Relaxed crystal structures

Th4BC3 (Pm-3m), relaxed in r2SCAN:
{"group": "Pm-3m", "cell": {"a": 5.392}, "sites": [["Th", "1a", 0, 0, 0], ["Th", "3c", 0, 0.5, 0.5], ["B", "1b", 0.5, 0.5, 0.5], ["C", "3d", 0.5, 0, 0]]}

Th5B2C2 (P2/m), relaxed in r2SCAN:
{"group": "P2/m", "cell": {"a": 3.659, "b": 3.787, "c": 13.796, "beta": 96.59}, "sites": [["Th", "1a", 0, 0, 0], ["Th", "2n", 0.5806, 0.5, 0.1761], ["Th", "2m", 0.1757, 0, 0.3806], ["C", "2n", 0.6602, 0.5, 0.3509], ["B", "2n", 0.6923, 0.5, 0.4646]]}

Th7B2C3 (P2/m), relaxed in r2SCAN:
{"group": "P2/m", "cell": {"a": 3.721, "b": 3.796, "c": 18.686, "beta": 94.67}, "sites": [["Th", "1a", 0, 0, 0], ["C", "1e", 0.5, 0.5, 0], ["Th", "2n", 0.5517, 0.5, 0.131], ["Th", "2m", 0.1227, 0, 0.2637], ["Th", "2n", 0.6859, 0.5, 0.4123], ["C", "2m", 0.174, 0, 0.3906], ["B", "2m", 0.1852, 0, 0.4736]]}

Th4BC2 (I4/mmm), relaxed in r2SCAN:
{"group": "I4/mmm", "cell": {"a": 3.791, "c": 20.743}, "sites": [["B", "2a", 0, 0, 0], ["C", "4e", 0, 0, 0.0723], ["Th", "4e", 0, 0, 0.1914], ["Th", "4e", 0, 0, 0.4218]]}

Th3BC (C2/m), relaxed in r2SCAN:
{"group": "C2/m", "cell": {"a": 32.246, "b": 3.776, "c": 3.661, "beta": 90.95}, "sites": [["B", "4i", 0.015, 0, 0.2102], ["C", "4i", 0.0633, 0, 0.2341], ["Th", "4i", 0.5508, 0, 0.7348], ["Th", "4i", 0.1374, 0, 0.2408], ["Th", "4i", 0.7143, 0, 0.7437]]}

Th7B2C3 (Pm), relaxed in r2SCAN:
{"group": "Pm", "cell": {"a": 3.694, "b": 3.766, "c": 18.893, "beta": 94.76}, "sites": [["Th", "1b", 0.326, 0.5, 0.0921], ["Th", "1a", 0.8941, 0, 0.2384], ["Th", "1b", 0.4537, 0.5, 0.3822], ["Th", "1a", 0.0119, 0, 0.5146], ["Th", "1b", 0.5637, 0.5, 0.6367], ["Th", "1a", 0.1278, 0, 0.7673], ["Th", "1b", 0.6981, 0.5, 0.9152], ["B", "1a", 0.8221, 0, 0.0288], ["B", "1a", 0.2007, 0, 0.9768], ["C", "1a", 0.8366, 0, 0.111], ["C", "1b", 0.4018, 0.5, 0.2528], ["C", "1a", 0.1867, 0, 0.8944]]}

Th9B2C4 (P2/m), relaxed in r2SCAN:
{"group": "P2/m", "cell": {"a": 3.706, "b": 3.757, "c": 24.099, "beta": 93.82}, "sites": [["Th", "1a", 0, 0, 0], ["Th", "2n", 0.5429, 0.5, 0.0993], ["Th", "2m", 0.088, 0, 0.2031], ["Th", "2n", 0.6362, 0.5, 0.3153], ["Th", "2m", 0.1922, 0, 0.4293], ["C", "2m", 0.1302, 0, 0.3048], ["C", "2n", 0.6834, 0.5, 0.4153], ["B", "2n", 0.6888, 0.5, 0.4795]]}

Th7B2C3 (Pm), relaxed in PBE:
{"group": "Pm", "cell": {"a": 3.669, "b": 3.763, "c": 18.924, "beta": 94.94}, "sites": [["Th", "1b", 0.326, 0.5, 0.0921], ["Th", "1a", 0.8953, 0, 0.2378], ["Th", "1b", 0.4576, 0.5, 0.3802], ["Th", "1a", 0.0185, 0, 0.5136], ["Th", "1b", 0.5735, 0.5, 0.6365], ["Th", "1a", 0.1374, 0, 0.7686], ["Th", "1b", 0.7086, 0.5, 0.9153], ["B", "1a", 0.8148, 0, 0.028], ["B", "1a", 0.2187, 0, 0.9777], ["C", "1a", 0.836, 0, 0.1105], ["C", "1b", 0.4024, 0.5, 0.2513], ["C", "1a", 0.1976, 0, 0.8949]]}
